Relaxed point defects in BaSiCuAgSe4 (I-4)

Each is one defect in a periodic cell, named by the atoms that it adds and removes. Nearby atoms may have rearranged, and its site needn't be the most stable one. Unless it was free, the lattice is the bulk crystal's, which may come from another functional.

One Se vacancy (Ag6Ba6Cu6Se23Si6, charge +2), loosely relaxed in r2SCAN:
47
Lattice="-6.8655 0 8.5085 -6.8655 0 -8.5085 -3.4328 -10.2983 -4.2543" pbc="T T T"
Se -9.071 -8.876 -9.858
Si -10.23 -10.24 -8.468
Se -8.865 -4.678 -7.168
Se -11.586 -9.04 -7.074
Ag -10.613 -6.62 -6.86
Cu -13.725 -10.27 -6.374
Cu -6.892 -3.351 -6.403
Se -5.732 -5.489 -5.668
Se -12.614 -5.368 -5.545
Se -8.062 -1.378 -5.467
Si -13.776 -6.87 -4.293
Ba -10.316 -3.447 -4.268
Ba -10.267 -10.29 -4.234
Si -6.569 -6.493 -3.901
Se -12.345 -8.108 -3.021
Se -5.494 -8.116 -2.904
Se -8.323 -5.684 -2.879
Se -5.365 -1.122 -2.859
Cu -3.149 -0.388 -2.541
Ag -13.633 -3.516 -2.231
Cu -3.432 -6.885 -2.073
Cu -10.427 -6.975 -2.013
Ag -6.84 -3.368 -1.978
Se -11.462 -4.875 -1.375
Se -9.115 -8.897 -1.292
Se -4.667 -4.909 -1.26
Se -2.096 -2.177 -1.343
Se -9.088 -1.978 -1.324
Ba -13.736 -6.861 -0.143
Si -3.408 -3.473 -0.006
Si -10.306 -3.426 -0.038
Ba -0.019 -0.042 -0.01
Ba -6.955 -6.917 0.086
Se -11.772 -9.054 1.34
Se -8.898 -4.61 1.29
Se -4.829 -2.252 1.295
Se -11.731 -2.246 1.293
Ag -10.24 -6.84 2.105
Cu -6.911 -3.366 2.132
Ag -10.309 -0.019 2.075
Ag -3.507 -0.145 2.405
Se -8.108 -8.313 2.929
Se -8.114 -1.405 2.948
Ba -10.317 -3.487 4.215
Si -6.916 -0.002 4.279
Se -8.314 -5.692 5.554
Se -5.468 -1.199 5.563

One Se vacancy (Ag6Ba6Cu6Se23Si6, charge -2), loosely relaxed in r2SCAN:
47
Lattice="-6.8655 0 8.5085 -6.8655 0 -8.5085 -3.4328 -10.2983 -4.2543" pbc="T T T"
Se -9.182 -8.801 -9.762
Ba -6.891 -6.828 -8.459
Si -10.34 -10.238 -8.445
Se -11.747 -9.072 -7.119
Se -8.875 -4.676 -7.059
Cu -6.816 -3.497 -6.379
Se -5.569 -5.461 -5.592
Se -12.678 -5.384 -5.593
Se -8.005 -1.486 -5.452
Ag -9.549 -7.075 -5.28
Si -7.104 -6.966 -4.504
Si -13.839 -6.837 -4.283
Ba -3.503 -3.447 -4.284
Ba -3.498 -10.265 -4.221
Ba -10.337 -10.158 -4.212
Ba -10.313 -3.598 -4.223
Se -5.57 -8.136 -3.018
Se -12.543 -8.097 -2.878
Se -7.991 -5.478 -2.863
Cu -10.187 -6.927 -2.814
Se -5.375 -1.036 -2.821
Cu -3.14 -0.393 -2.426
Ag -13.95 -10.281 -2.295
Ag -6.781 -3.235 -2.255
Cu -10.343 0.001 -2.333
Cu -3.624 -6.904 -2.175
Ag -13.62 -3.571 -2.125
Se -11.466 -4.943 -1.385
Se -9.128 -1.951 -1.355
Se -9.17 -8.824 -1.35
Se -4.628 -4.83 -1.262
Se -2.058 -2.18 -1.264
Si -10.314 -3.432 -0.098
Si -10.354 -10.254 -0.032
Ba -6.864 -6.865 -0.048
Si -3.391 -3.497 0.076
Se -8.876 -4.57 1.239
Se -11.756 -2.24 1.227
Se -11.787 -9.081 1.339
Se -4.81 -2.204 1.329
Ag -3.395 -0.028 2.12
Cu -6.933 -3.333 2.188
Ag -10.227 -6.742 2.358
Se -8.15 -8.279 2.887
Se -8.155 -1.356 2.912
Se -5.509 -1.203 5.519
Se -8.41 -5.701 5.577

One Se vacancy (Ag6Ba6Cu6Se23Si6, charge +1, atomic moments summing to 0.5 μB), loosely relaxed in r2SCAN:
47
Lattice="-6.8655 0 8.5085 -6.8655 0 -8.5085 -3.4328 -10.2983 -4.2543" pbc="T T T"
Se -9.073 -8.856 -9.827
Si -10.217 -10.264 -8.458
Ba -6.872 -0.036 -8.497
Se -11.609 -9.044 -7.109
Se -8.888 -4.689 -7.146
Ag -10.614 -6.644 -6.818
Cu -13.745 -10.273 -6.395
Cu -6.819 -3.448 -6.278
Se -5.707 -5.543 -5.62
Se -12.625 -5.342 -5.555
Se -8.011 -1.439 -5.441
Si -6.913 -6.945 -4.257
Si -13.774 -6.843 -4.286
Ba -3.481 -3.501 -4.275
Ba -10.238 -10.239 -4.238
Ba -10.314 -3.439 -4.239
Se -12.31 -8.036 -3.006
Se -8.297 -5.687 -2.953
Se -5.49 -8.13 -2.909
Se -5.363 -1.124 -2.818
Cu -3.167 -0.36 -2.467
Ag -13.637 -3.517 -2.154
Ag -13.726 -10.268 -2.135
Cu -10.3 -6.874 -2.138
Cu -3.484 -6.89 -2.076
Ag -6.909 -3.428 -2.004
Se -9.134 -8.896 -1.305
Se -4.69 -4.88 -1.281
Se -11.472 -4.838 -1.325
Se -2.09 -2.177 -1.316
Se -9.078 -1.946 -1.299
Ba -13.693 -6.833 -0.079
Si -10.35 -10.291 0.024
Ba -6.956 -6.901 0.001
Si -3.415 -3.486 0.001
Si -10.302 -3.392 -0.011
Se -8.87 -4.593 1.276
Se -11.715 -2.234 1.342
Se -4.798 -2.22 1.307
Se -11.765 -9.073 1.367
Cu -6.897 -3.326 2.08
Ag -10.255 -6.779 2.239
Ag -3.4 -0.055 2.177
Se -8.099 -8.288 2.919
Se -8.123 -1.399 2.953
Se -8.328 -5.699 5.581
Se -5.466 -1.192 5.559

One Se vacancy (Ag6Ba6Cu6Se23Si6, charge -1, atomic moments summing to 0.5 μB), loosely relaxed in r2SCAN:
47
Lattice="-6.8655 0 8.5085 -6.8655 0 -8.5085 -3.4328 -10.2983 -4.2543" pbc="T T T"
Se -9.159 -8.821 -9.803
Si -10.315 -10.24 -8.453
Ba -6.899 -6.816 -8.511
Se -11.693 -9.05 -7.111
Se -8.907 -4.682 -7.081
Cu -13.735 -10.28 -6.546
Cu -6.856 -3.486 -6.39
Se -5.671 -5.502 -5.592
Se -12.608 -5.387 -5.604
Se -8.015 -1.452 -5.473
Ag -9.518 -7.068 -5.308
Si -7.142 -6.969 -4.456
Si -13.801 -6.822 -4.312
Ba -3.509 -3.476 -4.3
Ba -3.491 -10.285 -4.24
Ba -10.281 -10.202 -4.248
Ba -10.329 -3.471 -4.231
Se -5.596 -8.126 -3.043
Se -12.425 -8.046 -2.946
Se -8.121 -5.527 -2.859
Se -5.374 -1.082 -2.854
Cu -10.209 -6.884 -2.688
Cu -3.154 -0.386 -2.458
Ag -13.854 -10.26 -2.206
Cu -3.607 -6.908 -2.215
Ag -13.641 -3.542 -2.118
Ag -6.83 -3.274 -2.108
Se -11.487 -4.884 -1.367
Se -9.149 -8.846 -1.35
Se -4.658 -4.846 -1.304
Se -2.083 -2.186 -1.3
Se -9.113 -1.945 -1.31
Si -10.32 -3.418 -0.056
Si -10.358 -10.255 -0.034
Ba -6.855 -6.894 -0.019
Si -3.409 -3.504 0.039
Se -11.797 -9.07 1.317
Se -8.892 -4.607 1.254
Se -11.75 -2.238 1.282
Se -4.82 -2.214 1.296
Ag -3.396 -0.045 2.098
Cu -6.928 -3.371 2.183
Ag -10.268 -6.756 2.379
Se -8.129 -8.279 2.897
Se -8.142 -1.378 2.913
Se -5.5 -1.164 5.535
Se -8.384 -5.711 5.556

One Ag vacancy (Ag5Ba6Cu6Se24Si6, charge -1), loosely relaxed in r2SCAN:
47
Lattice="-6.8655 0 8.5085 -6.8655 0 -8.5085 -3.4328 -10.2983 -4.2543" pbc="T T T"
Se -9.121 -8.889 -9.789
Ba -6.92 -6.879 -8.465
Ba -6.86 -0.017 -8.503
Se -8.859 -4.633 -7.185
Se -11.719 -9.099 -7.143
Cu -13.726 -10.296 -6.528
Cu -6.873 -3.42 -6.508
Cu -6.843 -10.27 -6.291
Se -8.062 -8.299 -5.59
Se -12.557 -5.402 -5.576
Se -5.65 -5.447 -5.558
Se -8.06 -1.438 -5.563
Ba -10.306 -10.254 -4.293
Si -6.856 -6.911 -4.282
Si -13.75 -6.819 -4.283
Ba -10.28 -3.519 -4.296
Ba -3.433 -3.441 -4.255
Si -6.912 -0.007 -4.218
Se -12.327 -8.035 -2.966
Se -5.422 -8.073 -2.931
Se -15.164 -5.677 -2.897
Se -8.241 -5.699 -2.921
Se -5.443 -1.208 -2.94
Ag -13.727 -3.446 -2.15
Ag -13.765 -10.236 -2.116
Cu -10.303 -6.86 -2.139
Cu -3.448 -6.852 -2.133
Ag -6.864 -3.435 -2.127
Se -9.068 -8.863 -1.327
Se -11.528 -4.869 -1.313
Se -4.629 -4.828 -1.292
Se -9.101 -2.032 -1.333
Se -2.226 -2.003 -1.345
Si -10.287 -10.283 -0.032
Ba -6.803 -6.875 0.047
Si -10.304 -3.448 -0.023
Si -3.393 -3.423 0.022
Se -11.678 -9.093 1.315
Se -8.894 -4.649 1.294
Se -11.694 -2.236 1.327
Se -4.837 -2.219 1.321
Ag -10.301 -6.865 2.149
Ag -3.404 -0.022 2.109
Cu -6.911 -3.425 2.221
Se -8.092 -1.386 2.906
Se -8.09 -8.286 2.955
Se -5.435 -1.217 5.521

One Ba vacancy (Ag6Ba5Cu6Se24Si6, charge -2), relaxed in r2SCAN:
47
Lattice="-6.8655 0 8.5085 -6.8655 0 -8.5085 -3.4328 -10.2983 -4.2543" pbc="T T T"
Se -9.098 -8.822 -9.706
Se -8.873 -4.639 -7.216
Se -11.715 -9.122 -7.116
Cu -13.816 -10.282 -6.406
Cu -6.817 -10.293 -6.406
Ag -10.268 -6.875 -6.407
Cu -6.866 -3.401 -6.378
Se -12.544 -5.456 -5.597
Se -8.05 -8.279 -5.549
Se -5.656 -5.435 -5.54
Se -8.064 -1.452 -5.477
Si -13.779 -6.902 -4.314
Ba -10.288 -3.466 -4.264
Si -6.802 -6.905 -4.212
Si -6.866 0.001 -4.228
Se -12.318 -8.057 -2.983
Se -5.345 -8.147 -3.015
Se -15.112 -5.655 -2.933
Se -8.236 -5.671 -2.913
Se -5.43 -1.197 -2.905
Ag -13.877 -10.24 -2.219
Cu -10.306 -6.852 -2.149
Cu -3.43 -6.87 -2.14
Ag -6.881 -3.409 -2.114
Ag -13.719 -3.325 -2.093
Se -9.08 -8.88 -1.389
Se -11.514 -4.841 -1.323
Se -4.633 -4.844 -1.313
Se -9.114 -2.004 -1.297
Se -2.145 -1.935 -1.241
Si -10.302 -10.293 -0.067
Ba -13.704 -6.859 0.006
Ba -6.858 -6.941 -0.003
Si -10.337 -3.413 0.03
Si -3.393 -3.393 -0.049
Ba -6.863 -0.004 -0.002
Se -11.722 -9.104 1.228
Se -8.898 -4.673 1.291
Se -11.761 -2.191 1.287
Se -4.832 -2.242 1.314
Ag -3.311 -0.03 2.027
Cu -6.902 -3.415 2.097
Ag -10.343 -6.962 2.215
Se -8.105 -1.391 2.865
Se -8.176 -8.356 3.011
Ba -10.276 -3.407 4.257
Se -5.417 -1.217 5.421

One Cu vacancy (Ag6Ba6Cu5Se24Si6, charge -1), loosely relaxed in r2SCAN:
47
Lattice="-6.8655 0 8.5085 -6.8655 0 -8.5085 -3.4328 -10.2983 -4.2543" pbc="T T T"
Ba -10.271 -10.291 -12.723
Se -9.035 -8.943 -9.88
Se -11.681 -9.122 -7.253
Se -8.918 -4.641 -7.257
Cu -13.729 -10.223 -6.414
Ag -10.306 -6.883 -6.434
Cu -6.89 -3.493 -6.398
Se -8.113 -8.287 -5.613
Se -12.482 -5.441 -5.62
Se -8.044 -1.472 -5.566
Se -5.67 -5.485 -5.547
Si -6.883 -6.931 -4.251
Ba -10.27 -3.445 -4.253
Si -6.795 -0.039 -4.307
Ba -10.306 -10.289 -4.249
Si -13.709 -6.792 -4.244
Ba -3.461 -3.485 -4.203
Se -12.295 -8.055 -2.977
Se -5.489 -8.106 -2.921
Se -8.276 -5.692 -2.943
Se -15.076 -5.598 -2.901
Se -5.456 -1.219 -2.901
Ag -6.859 -10.271 -2.359
Ag -13.701 -3.408 -2.338
Cu -10.307 -6.858 -2.153
Cu -3.46 -0.009 -2.112
Ag -6.927 -3.415 -1.888
Se -9.127 -8.854 -1.29
Se -11.478 -4.865 -1.313
Se -4.713 -4.77 -1.335
Se -9.118 -1.985 -1.294
Se -2.223 -1.979 -1.279
Si -10.316 -10.269 0.016
Ba -13.764 -6.876 -0.044
Ba -6.829 -6.885 -0.037
Si -10.3 -3.451 0.007
Si -3.493 -3.398 -0.03
Se -8.854 -4.638 1.311
Se -11.719 -2.298 1.341
Se -11.718 -9.092 1.363
Se -4.829 -2.181 1.385
Ag -10.299 -6.852 2.134
Cu -6.865 -3.415 2.119
Ag -10.303 -0.059 2.37
Se -8.064 -8.228 2.957
Se -8.089 -1.419 2.978
Se -5.434 -1.186 5.559

One Si vacancy (Ag6Ba6Cu6Se24Si5, charge -4), loosely relaxed in r2SCAN:
47
Lattice="-6.8655 0 8.5085 -6.8655 0 -8.5085 -3.4328 -10.2983 -4.2543" pbc="T T T"
Cu -9.788 -6.665 -10.169
Se -9.039 -8.817 -9.702
Ba -6.852 -0.015 -8.064
Ag -10.085 -7.395 -7.414
Se -11.911 -9.182 -7.217
Se -9.024 -4.946 -7.175
Cu -13.909 -9.961 -6.268
Cu -7.164 -3.64 -6.046
Se -12.631 -5.415 -5.681
Se -7.937 -8.364 -5.629
Se -8.134 -1.594 -5.464
Se -5.651 -5.477 -5.445
Ba -10.406 -3.494 -4.363
Si -6.887 -6.96 -4.194
Si -13.71 -6.746 -4.216
Ba -3.427 -3.355 -4.126
Ag -7.181 -2.971 -3.176
Se -12.219 -8.009 -3.049
Se -5.296 -1.195 -2.954
Se -8.242 -5.592 -2.941
Se -5.587 -8.169 -2.8
Se -14.899 -5.383 -2.843
Cu -10.273 -6.778 -2.234
Ag -13.492 -3.184 -2.163
Ag -13.847 -10.278 -1.841
Cu -3.443 -0.291 -1.818
Se -9.133 -8.836 -1.408
Se -4.588 -4.946 -1.394
Se -9.286 -1.93 -1.374
Se -11.476 -4.827 -1.27
Se -2.032 -2.122 -1.071
Ba -6.909 -0.007 -0.368
Si -10.287 -10.214 -0.038
Ba -13.601 -6.971 -0.032
Si -3.44 -3.582 0.007
Si -10.302 -3.372 0.029
Ba -6.848 -6.956 0.062
Se -4.925 -2.304 1.203
Se -8.872 -4.626 1.272
Se -11.636 -9.145 1.434
Se -11.703 -2.321 1.465
Ag -3.348 -0.237 2.003
Ag -10.36 -6.794 2.129
Cu -6.958 -3.37 2.174
Se -8.092 -1.319 2.897
Se -8.308 -8.127 3.208
Se -5.325 -1.096 5.414

One Si vacancy (Ag6Ba6Cu6Se24Si5, charge -3, atomic moments summing to 0.8 μB), relaxed in r2SCAN:
47
Lattice="-6.8655 0 8.5085 -6.8655 0 -8.5085 -3.4328 -10.2983 -4.2543" pbc="T T T"
Ba -10.283 -10.294 -12.367
Cu -9.823 -6.698 -10.147
Se -9.018 -8.847 -9.719
Ag -10.059 -7.44 -7.5
Se -11.914 -9.231 -7.255
Se -9.011 -4.92 -7.132
Cu -13.887 -10.032 -6.299
Cu -7.169 -3.613 -6.037
Se -12.611 -5.434 -5.687
Se -7.963 -8.337 -5.62
Se -5.641 -5.457 -5.452
Se -8.172 -1.571 -5.467
Ba -10.44 -3.499 -4.318
Si -6.886 -6.934 -4.202
Si -13.693 -6.779 -4.239
Ba -3.414 -3.339 -4.132
Ag -7.185 -2.972 -3.18
Se -12.195 -8.017 -3.059
Se -5.315 -1.184 -2.96
Se -8.23 -5.577 -2.925
Se -14.936 -5.449 -2.878
Se -5.565 -8.137 -2.815
Cu -10.258 -6.769 -2.214
Ag -13.568 -3.252 -2.143
Ag -13.784 -10.244 -1.92
Cu -3.456 -0.255 -1.868
Se -9.123 -8.832 -1.372
Se -4.548 -4.915 -1.363
Se -11.49 -4.821 -1.267
Se -9.269 -1.946 -1.348
Se -2.044 -2.087 -1.061
Ba -6.873 -0.037 -0.325
Si -10.293 -10.22 -0.018
Ba -13.592 -6.964 -0.027
Ba -6.851 -6.913 0.033
Si -3.422 -3.539 0.045
Si -10.323 -3.372 0.049
Se -8.889 -4.632 1.285
Se -4.916 -2.29 1.251
Se -11.654 -9.144 1.442
Se -11.701 -2.288 1.481
Ag -3.411 -0.157 2.011
Ag -10.35 -6.819 2.108
Cu -6.966 -3.397 2.19
Se -8.077 -1.326 2.903
Se -8.25 -8.171 3.137
Se -5.379 -1.122 5.478

One interstitial Ag atom (Ag7Ba6Cu6Se24Si6, charge +1), loosely relaxed in r2SCAN:
49
Lattice="-6.8655 0 8.5085 -6.8655 0 -8.5085 -3.4328 -10.2983 -4.2543" pbc="T T T"
Se -9.058 -8.909 -9.775
Se -11.71 -9.132 -7.176
Se -8.869 -4.713 -7.183
Ag -10.325 -6.889 -6.459
Cu -6.895 -3.478 -6.316
Se -5.654 -5.471 -5.553
Se -12.524 -5.436 -5.56
Se -8.092 -8.331 -5.485
Se -8.081 -1.443 -5.537
Si -13.709 -6.872 -4.244
Si -6.83 -6.882 -4.224
Ba -10.263 -3.591 -4.217
Ba -3.422 -3.476 -4.218
Si -6.829 -0.049 -4.231
Ag -6.965 -10.247 -3.325
Se -12.281 -8.071 -2.932
Se -5.41 -8.092 -2.911
Se -15.107 -5.694 -2.892
Se -8.217 -5.696 -2.863
Se -5.439 -1.234 -2.881
Ag -6.877 -3.43 -2.207
Cu -10.29 -6.845 -2.107
Ag -13.702 -3.49 -2.13
Cu -10.344 -0.009 -2.05
Cu -3.383 -6.882 -2.036
Cu -3.43 -0.04 -1.856
Se -9.087 -8.887 -1.298
Se -11.519 -4.888 -1.26
Se -4.624 -4.883 -1.308
Se -9.143 -2.044 -1.304
Se -2.171 -2.043 -1.256
Ba -13.692 -6.941 0.038
Ba -6.877 -6.808 0.047
Si -3.409 -3.497 0.013
Si -10.329 -3.45 0.04
Ba -6.965 -0.081 0.024
Ba -13.638 -0.019 0.035
Se -8.892 -4.641 1.344
Se -11.67 -9.136 1.412
Se -11.722 -2.263 1.394
Se -4.8 -2.274 1.353
Ag -10.284 -6.878 2.08
Ag -10.287 -0.009 2.126
Cu -6.881 -3.425 2.156
Se -8.065 -8.283 2.96
Se -8.099 -1.439 2.976
Ag -3.456 -0.082 3.769
Si -6.893 -0.004 4.262
Se -5.429 -1.248 5.525

One interstitial Ba atom (Ag6Ba7Cu6Se24Si6, charge +2), relaxed in r2SCAN:
49
Lattice="-6.8655 0 8.5085 -6.8655 0 -8.5085 -3.4328 -10.2983 -4.2543" pbc="T T T"
Se -9.169 -8.956 -9.765
Se -8.799 -4.621 -7.361
Se -11.888 -9.313 -7.272
Cu -6.972 -3.211 -6.973
Ba -10.408 -6.876 -5.913
Se -8.205 -1.484 -5.65
Se -7.939 -8.677 -5.56
Se -5.69 -5.656 -5.619
Si -6.875 -7.108 -4.315
Si -13.939 -6.841 -4.291
Ag -6.925 -3.592 -4.305
Ba -10.532 -3.321 -4.251
Si -6.952 -0.139 -4.301
Se -12.324 -8.068 -3.222
Se -8.419 -5.776 -3.214
Se -5.555 -1.423 -3.019
Se -5.545 -8.192 -2.84
Se -15.304 -5.813 -2.811
Cu -10.407 -6.877 -2.287
Cu -3.447 -0.265 -2.345
Cu -10.484 -0.1 -2.293
Cu -3.553 -7.014 -2.151
Ag -13.82 -10.192 -2.103
Ag -13.823 -3.527 -1.993
Se -9.244 -8.926 -1.467
Ag -6.973 -3.584 -1.454
Se -11.622 -4.91 -1.449
Se -9.196 -2.126 -1.409
Se -2.287 -2.137 -1.426
Se -4.75 -4.995 -1.238
Ba -13.697 -6.972 -0.089
Si -10.441 -3.51 -0.116
Si -3.498 -3.493 -0.072
Ba -0.123 -0.017 -0.071
Ba -7.101 -7.015 -0.045
Ba -6.99 -0.226 -0.028
Se -11.802 -9.164 1.248
Se -9.005 -4.707 1.153
Se -11.744 -2.239 1.244
Se -4.909 -2.315 1.284
Cu -7.141 -3.281 1.868
Ag -3.616 -0.068 2.001
Ag -10.336 -6.974 2.139
Se -8.175 -8.327 2.897
Se -8.268 -1.38 2.85
Se -6.109 -5.188 2.993
Si -6.984 -0.009 4.148
Ba -10.239 -3.595 4.168
Se -5.619 -1.214 5.525

One interstitial Ba atom (Ag6Ba7Cu6Se24Si6, charge +1, atomic moments summing to 0.5 μB), loosely relaxed in r2SCAN:
49
Lattice="-6.8655 0 8.5085 -6.8655 0 -8.5085 -3.4328 -10.2983 -4.2543" pbc="T T T"
Se -9.182 -8.906 -9.798
Se -11.924 -9.295 -7.299
Se -8.814 -4.617 -7.344
Cu -7.053 -3.083 -7.131
Ba -10.395 -6.896 -5.906
Se -5.646 -5.801 -5.694
Se -8.22 -1.367 -5.74
Se -7.92 -8.732 -5.518
Ag -7.05 -3.737 -4.594
Ba -3.58 -10.228 -4.332
Si -6.891 -7.122 -4.31
Si -13.937 -6.827 -4.279
Ba -3.581 -3.583 -4.293
Si -6.949 -0.092 -4.325
Ba -10.421 -3.301 -4.226
Se -12.375 -8.111 -3.184
Se -8.501 -5.87 -3.21
Se -5.493 -1.243 -3.002
Se -5.561 -8.132 -2.796
Cu -3.333 -0.213 -2.409
Cu -10.439 -7.008 -2.292
Cu -10.437 -0.198 -2.301
Cu -3.567 -6.935 -2.174
Ag -13.849 -10.255 -2.07
Ag -6.867 -3.44 -1.889
Ag -13.809 -3.533 -1.795
Se -9.228 -8.972 -1.418
Se -11.583 -4.932 -1.437
Se -9.165 -2.139 -1.355
Se -2.301 -2.13 -1.41
Se -4.774 -4.968 -1.21
Ba -13.715 -6.987 -0.101
Ba -7.124 -6.938 -0.052
Si -10.427 -3.528 -0.082
Si -3.527 -3.477 -0.047
Ba -6.961 -0.257 0.02
Se -11.756 -9.152 1.212
Se -11.773 -2.222 1.22
Se -9.047 -4.702 1.257
Se -4.903 -2.317 1.346
Cu -7.135 -3.322 1.941
Ag -3.607 -0.038 2.088
Ag -10.268 -7.029 2.242
Se -8.112 -8.339 2.893
Se -8.273 -1.447 2.898
Se -6.047 -5.185 3.039
Si -6.963 -0.083 4.173
Se -5.616 -1.267 5.576
Se -8.447 -5.757 5.668

One interstitial Cu atom (Ag6Ba6Cu7Se24Si6, charge +1), relaxed in r2SCAN:
49
Lattice="-6.8655 0 8.5085 -6.8655 0 -8.5085 -3.4328 -10.2983 -4.2543" pbc="T T T"
Se -9.09 -8.887 -9.841
Si -10.261 -10.288 -8.496
Se -8.825 -4.654 -7.267
Se -11.708 -9.11 -7.16
Cu -6.871 -3.454 -6.465
Cu -6.843 -10.269 -6.413
Ag -10.268 -6.826 -6.349
Cu -13.799 -10.262 -5.971
Se -8.088 -8.29 -5.569
Se -12.556 -5.466 -5.639
Se -5.66 -5.439 -5.573
Se -8.165 -1.388 -5.487
Si -6.858 -6.867 -4.276
Si -13.736 -6.847 -4.257
Ba -10.31 -3.667 -4.297
Cu -9.899 -0.405 -4.053
Se -5.429 -8.076 -2.981
Se -12.277 -8.05 -2.992
Se -15.116 -5.669 -2.895
Se -8.225 -5.668 -2.89
Se -5.426 -1.21 -2.94
Ag -6.984 -10.201 -2.371
Ag -13.682 -10.271 -2.179
Cu -10.327 -6.782 -2.172
Ag -6.844 -3.422 -2.172
Cu -3.43 -6.855 -2.125
Ag -13.726 -3.418 -2.023
Se -9.113 -8.799 -1.376
Se -2.182 -2.002 -1.357
Se -4.627 -4.855 -1.324
Se -11.552 -4.823 -1.295
Se -9.121 -2.011 -1.271
Si -10.249 -10.27 -0.07
Ba -13.69 -6.94 0
Ba -6.863 -6.858 -0.009
Si -10.34 -3.427 0.032
Si -3.388 -3.44 -0.05
Ba -13.722 -0.02 0.005
Ba -6.852 -0.047 0.01
Se -8.883 -4.63 1.298
Se -4.78 -2.249 1.305
Se -11.628 -9.136 1.351
Se -11.726 -2.217 1.391
Ag -10.338 -6.821 2.079
Cu -6.847 -3.403 2.072
Se -8.043 -1.426 2.941
Se -8.119 -8.251 2.97
Ba -10.264 -3.463 4.255
Se -5.241 -1.155 5.383

One interstitial Si atom (Ag6Ba6Cu6Se24Si7, charge +2), relaxed in r2SCAN:
49
Lattice="-6.8655 0 8.5085 -6.8655 0 -8.5085 -3.4328 -10.2983 -4.2543" pbc="T T T"
Se -8.973 -8.931 -10.004
Si -9.956 -10.278 -8.517
Ba -6.93 -6.878 -8.532
Se -11.386 -8.919 -7.323
Se -8.802 -4.562 -7.097
Cu -6.652 -3.657 -6.628
Cu -6.771 -10.29 -6.396
Ag -10.166 -6.638 -5.929
Se -12.55 -5.47 -5.704
Se -5.539 -5.553 -5.577
Se -8.103 -8.272 -5.519
Se -7.964 -1.448 -5.302
Si -13.709 -6.947 -4.407
Si -6.862 -6.852 -4.26
Ba -10.448 -3.489 -4.192
Si -9.527 -0.044 -4.107
Se -12.255 -7.994 -3.026
Se -5.466 -8.084 -2.919
Se -8.248 -5.594 -2.949
Se -5.331 -1.186 -2.806
Cu -10.316 -6.702 -2.28
Cu -3.487 -6.847 -2.212
Ag -13.606 -10.21 -2.091
Ag -7.124 -10.07 -2.138
Ag -13.923 -3.708 -2.055
Cu -10.682 -0.435 -2.144
Ag -6.792 -3.46 -2.015
Se -9.268 -8.776 -1.275
Se -11.578 -4.829 -1.298
Se -9.089 -2.006 -1.283
Se -2.172 -2.047 -1.279
Se -4.577 -4.843 -1.224
Ba -6.926 -6.789 -0.067
Si -10.447 -10.289 -0.037
Si -10.371 -3.416 0.006
Si -3.371 -3.396 0.067
Ba -6.881 -0.011 0.053
Se -11.758 -9.044 1.323
Se -8.907 -4.603 1.279
Se -11.752 -2.177 1.319
Se -4.782 -2.176 1.406
Cu -6.879 -3.382 1.957
Ag -10.157 -6.915 2.191
Se -7.961 -8.434 2.743
Se -8.145 -1.413 2.863
Ba -10.337 -10.275 4.197
Ba -10.282 -3.433 4.252
Se -8.355 -5.803 5.382
Se -5.81 -1.409 5.549

One interstitial Si atom (Ag6Ba6Cu6Se24Si7, charge +1, atomic moments summing to 0.6 μB), relaxed in r2SCAN:
49
Lattice="-6.8655 0 8.5085 -6.8655 0 -8.5085 -3.4328 -10.2983 -4.2543" pbc="T T T"
Se -8.968 -8.917 -9.988
Si -9.971 -10.28 -8.514
Ba -6.92 -6.874 -8.531
Se -11.345 -8.92 -7.276
Se -8.813 -4.561 -7.106
Cu -6.673 -3.638 -6.613
Cu -6.786 -10.291 -6.388
Ag -10.17 -6.623 -5.935
Se -12.539 -5.457 -5.675
Se -5.542 -5.54 -5.617
Se -8.107 -8.263 -5.533
Se -7.905 -1.446 -5.369
Si -13.718 -6.948 -4.411
Si -6.853 -6.838 -4.29
Ba -3.432 -3.445 -4.251
Ba -10.309 -10.295 -4.21
Ba -10.396 -3.414 -4.175
Si -9.524 -0.019 -4.161
Se -5.45 -8.063 -2.979
Se -12.27 -7.995 -3.031
Se -8.234 -5.598 -2.953
Se -5.323 -1.197 -2.819
Cu -10.334 -6.668 -2.309
Cu -3.49 -6.84 -2.218
Cu -10.633 -0.469 -2.217
Ag -13.616 -10.214 -2.104
Ag -7.178 -10.021 -2.129
Ag -13.922 -3.697 -2.06
Ag -6.823 -3.447 -1.994
Se -9.347 -8.741 -1.281
Se -11.569 -4.819 -1.299
Se -2.196 -2.048 -1.272
Se -4.601 -4.841 -1.22
Se -9.083 -2.029 -1.221
Ba -6.889 -6.872 -0.079
Si -10.46 -10.289 -0.025
Si -10.335 -3.452 0.043
Ba -0.028 -0.005 -0.036
Si -3.396 -3.394 0.073
Se -11.779 -9.046 1.337
Se -8.883 -4.666 1.307
Se -11.726 -2.205 1.343
Se -4.797 -2.168 1.407
Cu -6.871 -3.399 1.988
Ag -10.146 -6.953 2.176
Se -7.955 -8.459 2.763
Se -8.152 -1.419 2.868
Se -8.354 -5.797 5.392
Se -5.832 -1.406 5.572
